Relaxed surfaces of Y2Ge5 (Pmmn)

Miller indices refer to the conventional cell with roughly a = 4.0 Å, b = 3.9 Å, c = 18.6 Å. A slab's termination, or an adsorbate's site, needn't be the most stable one. Unless it was free, the lattice is the bulk crystal's, which may come from another functional.

A (112) slab (40 Ge and 16 Y atoms), relaxed in RPBE:
56
Lattice="5.7024 0 0 -0.1612 19.6215 0 0 0 26.244" pbc="T T F"
Ge 2.704 16.776 7.701
Ge 2.629 19.23 8.449
Y 5.481 17.774 8.503
Ge 2.68 8.974 8.842
Y 4.055 14.154 8.783
Ge 1.179 15.082 8.822
Ge 0.084 8.976 8.855
Ge 1.412 5.441 9.001
Y 4.231 6.41 9.413
Ge 2.844 11.439 9.406
Ge 5.54 11.466 9.433
Y 2.752 2.688 9.812
Ge 5.611 3.636 9.871
Ge 4.358 0.073 10.544
Ge 1.115 19.611 10.525
Ge 5.557 16.148 10.859
Y 2.696 16.95 10.987
Y 1.362 13.247 11.322
Ge 0.002 8.171 11.404
Ge 2.761 8.178 11.4
Ge 4.204 14.073 11.674
Ge 4.264 4.707 11.866
Ge 5.604 10.646 11.97
Ge 2.882 10.671 11.966
Y 1.386 5.57 12.088
Y 0.053 1.937 12.428
Ge 2.895 2.706 12.746
Ge 4.132 18.724 13.092
Ge 1.409 18.863 13.152
Ge 2.808 15.259 13.498
Y -0.053 16.028 13.816
Y 4.316 12.396 14.156
Ge 0.099 7.32 14.274
Ge 2.821 7.295 14.278
Ge 1.438 13.258 14.378
Ge 1.498 3.893 14.57
Ge -0.002 9.794 14.84
Ge 2.942 9.788 14.844
Y 4.341 4.719 14.922
Y 3.007 1.015 15.257
Ge 0.145 1.818 15.385
Ge 1.344 17.893 15.7
Ge 4.426 17.976 15.719
Ge 0.092 14.329 16.373
Y 2.95 15.278 16.432
Ge 0.163 6.499 16.811
Ge 2.858 6.527 16.837
Y 1.472 11.555 16.831
Ge 4.29 12.525 17.243
Ge 4.524 2.883 17.422
Ge 3.022 8.991 17.402
Ge 5.618 8.99 17.389
Y 1.647 3.812 17.461
Y 0.221 0.192 17.741
Ge 2.912 18.357 17.795
Ge 2.999 1.19 18.543

A (112) slab with O added as an adsorbate (80 Ge, 1 O and 32 Y atoms), relaxed in RPBE with the first 58 atoms held:
113
Lattice="11.4048 0 0 -0.1612 19.6215 0 0 0 26.244" pbc="T T F"
Ge 2.704 16.776 6.451
Ge 8.406 16.776 6.451
Ge 2.629 19.23 7.199
Ge 8.331 19.23 7.199
Y 5.481 17.774 7.253
Y 11.184 17.774 7.253
Y 4.055 14.154 7.533
Y 9.758 14.154 7.533
Ge 0.084 8.976 7.605
Ge 2.68 8.974 7.592
Ge 5.787 8.976 7.605
Ge 8.383 8.974 7.592
Ge 1.179 15.082 7.572
Ge 6.881 15.082 7.572
Ge 1.412 5.441 7.751
Ge 7.114 5.441 7.751
Y 4.231 6.41 8.163
Y 9.933 6.41 8.163
Ge 2.844 11.439 8.156
Ge 8.547 11.439 8.156
Ge 5.54 11.466 8.183
Ge 11.242 11.466 8.183
Y 2.752 2.688 8.562
Y 8.455 2.688 8.562
Ge 5.611 3.636 8.621
Ge 11.313 3.636 8.621
Ge 4.358 0.073 9.294
Ge 10.06 0.073 9.294
Ge 1.115 19.611 9.275
Ge 6.817 19.611 9.275
Ge 5.557 16.148 9.609
Ge 11.26 16.148 9.609
Y 2.696 16.95 9.737
Y 8.398 16.95 9.737
Y 1.362 13.247 10.072
Y 7.064 13.247 10.072
Ge 0.002 8.171 10.154
Ge 2.761 8.178 10.15
Ge 5.704 8.171 10.154
Ge 8.463 8.178 10.15
Ge 4.204 14.073 10.424
Ge 9.907 14.073 10.424
Ge 4.264 4.707 10.616
Ge 9.966 4.707 10.616
Ge 5.604 10.646 10.72
Ge 11.306 10.646 10.72
Ge 2.882 10.671 10.716
Ge 8.584 10.671 10.716
Y 1.386 5.57 10.838
Y 7.089 5.57 10.838
Y 0.053 1.937 11.178
Y 5.756 1.937 11.178
Ge 2.895 2.706 11.496
Ge 8.597 2.706 11.496
Ge 4.132 18.724 11.842
Ge 9.835 18.724 11.842
Ge 1.409 18.863 11.902
Ge 7.111 18.863 11.902
Ge 8.51 15.274 12.24
Ge 2.816 15.263 12.279
Y -0.059 16.04 12.555
Y 5.649 16.027 12.564
Y 4.315 12.385 12.867
Y 9.999 12.379 12.9
Ge 0.101 7.328 13.036
Ge 2.842 7.301 13.016
Ge 8.543 7.287 13.028
Ge 5.793 7.34 13.054
Ge 1.445 13.233 13.108
Ge 7.136 13.255 13.135
Ge 1.504 3.888 13.321
Ge 7.203 3.889 13.319
Ge 2.865 9.799 13.542
Ge 8.59 9.776 13.522
Ge 0.019 9.802 13.594
Ge 5.711 9.819 13.585
Y 4.345 4.724 13.669
Y 10.055 4.726 13.675
Y 3.01 1.004 14.006
Y 8.714 1.016 14.005
Ge 0.153 1.815 14.14
Ge 5.849 1.812 14.136
Ge 1.358 17.858 14.471
Ge 4.433 17.941 14.478
Ge 7.024 17.904 14.456
Ge 10.166 17.989 14.475
Ge 0.01 14.337 15.003
Ge 5.834 14.315 15.089
Y 8.636 15.314 15.17
Y 2.914 15.066 15.307
Ge 0.195 6.507 15.566
Ge 2.883 6.55 15.576
Ge 5.889 6.477 15.568
Ge 8.588 6.521 15.587
Y 7.287 11.508 15.589
Y 1.529 11.678 15.683
Ge 4.447 12.305 15.951
Ge 9.995 12.588 16.012
Ge -0.012 8.993 16.136
Ge 3.097 9.022 16.093
Ge 5.687 8.956 16.113
Ge 8.823 8.977 16.081
Ge 4.528 2.888 16.164
Ge 10.237 2.885 16.173
Y 1.659 3.828 16.212
Y 7.362 3.817 16.211
Y 0.235 0.194 16.501
Y 5.926 0.194 16.499
Ge 2.931 18.35 16.539
Ge 8.625 18.356 16.522
O 2.892 13.257 16.605
Ge 3.013 1.197 17.295
Ge 8.719 1.183 17.297

A (112) slab with O added as an adsorbate (80 Ge, 1 O and 32 Y atoms), relaxed in RPBE with the first 58 atoms held:
113
Lattice="11.4048 0 0 -0.1612 19.6215 0 0 0 26.244" pbc="T T F"
Ge 2.704 16.776 6.451
Ge 8.406 16.776 6.451
Ge 2.629 19.23 7.199
Ge 8.331 19.23 7.199
Y 5.481 17.774 7.253
Y 11.184 17.774 7.253
Y 4.055 14.154 7.533
Y 9.758 14.154 7.533
Ge 0.084 8.976 7.605
Ge 2.68 8.974 7.592
Ge 5.787 8.976 7.605
Ge 8.383 8.974 7.592
Ge 1.179 15.082 7.572
Ge 6.881 15.082 7.572
Ge 1.412 5.441 7.751
Ge 7.114 5.441 7.751
Y 4.231 6.41 8.163
Y 9.933 6.41 8.163
Ge 2.844 11.439 8.156
Ge 8.547 11.439 8.156
Ge 5.54 11.466 8.183
Ge 11.242 11.466 8.183
Y 2.752 2.688 8.562
Y 8.455 2.688 8.562
Ge 5.611 3.636 8.621
Ge 11.313 3.636 8.621
Ge 4.358 0.073 9.294
Ge 10.06 0.073 9.294
Ge 1.115 19.611 9.275
Ge 6.817 19.611 9.275
Ge 5.557 16.148 9.609
Ge 11.26 16.148 9.609
Y 2.696 16.95 9.737
Y 8.398 16.95 9.737
Y 1.362 13.247 10.072
Y 7.064 13.247 10.072
Ge 0.002 8.171 10.154
Ge 2.761 8.178 10.15
Ge 5.704 8.171 10.154
Ge 8.463 8.178 10.15
Ge 4.204 14.073 10.424
Ge 9.907 14.073 10.424
Ge 4.264 4.707 10.616
Ge 9.966 4.707 10.616
Ge 5.604 10.646 10.72
Ge 11.306 10.646 10.72
Ge 2.882 10.671 10.716
Ge 8.584 10.671 10.716
Y 1.386 5.57 10.838
Y 7.089 5.57 10.838
Y 0.053 1.937 11.178
Y 5.756 1.937 11.178
Ge 2.895 2.706 11.496
Ge 8.597 2.706 11.496
Ge 4.132 18.724 11.842
Ge 9.835 18.724 11.842
Ge 1.409 18.863 11.902
Ge 7.111 18.863 11.902
Ge 8.518 15.249 12.236
Ge 2.822 15.25 12.279
Y -0.05 16.05 12.553
Y 5.662 16.02 12.566
Y 9.989 12.375 12.888
Ge 0.068 7.29 13.02
Ge 2.811 7.262 13.022
Ge 5.772 7.342 13.023
Ge 8.512 7.266 13.042
Ge 1.33 13.28 13.001
Ge 7.165 13.24 13.127
Y 4.246 12.461 13.214
Ge 1.507 3.89 13.318
Ge 7.202 3.888 13.324
Ge 2.827 9.744 13.468
Ge 8.566 9.763 13.502
Ge -0.037 9.753 13.554
Ge 5.714 9.819 13.578
Y 4.35 4.724 13.669
Y 10.048 4.711 13.671
Y 3.017 1.006 14.003
Y 8.72 1.024 14.007
Ge 0.161 1.817 14.138
Ge 5.853 1.812 14.139
Ge 1.373 17.863 14.462
Ge 7.036 17.9 14.452
Ge 4.442 17.953 14.477
Ge 10.188 18.026 14.465
Ge 0.102 14.334 15.057
Ge 6.002 14.483 15.133
Y 3.006 15.131 15.238
Y 8.737 15.361 15.179
Y 1.47 11.554 15.449
O 3.284 12.817 15.375
Ge 0.194 6.475 15.558
Ge 2.89 6.531 15.586
Ge 5.874 6.515 15.551
Ge 8.569 6.512 15.596
Y 7.293 11.534 15.574
Ge 3.072 8.999 16.049
Ge 9.996 12.589 15.974
Ge -0.026 8.95 16.109
Ge 5.673 9.012 16.125
Ge 8.806 8.974 16.062
Ge 4.536 2.888 16.166
Ge 10.24 2.879 16.176
Y 1.666 3.816 16.213
Y 7.361 3.813 16.215
Y 0.245 0.197 16.502
Y 5.931 0.189 16.498
Ge 2.932 18.341 16.549
Ge 8.634 18.364 16.517
Ge 4.768 13.011 16.727
Ge 3.026 1.183 17.298
Ge 8.72 1.183 17.303
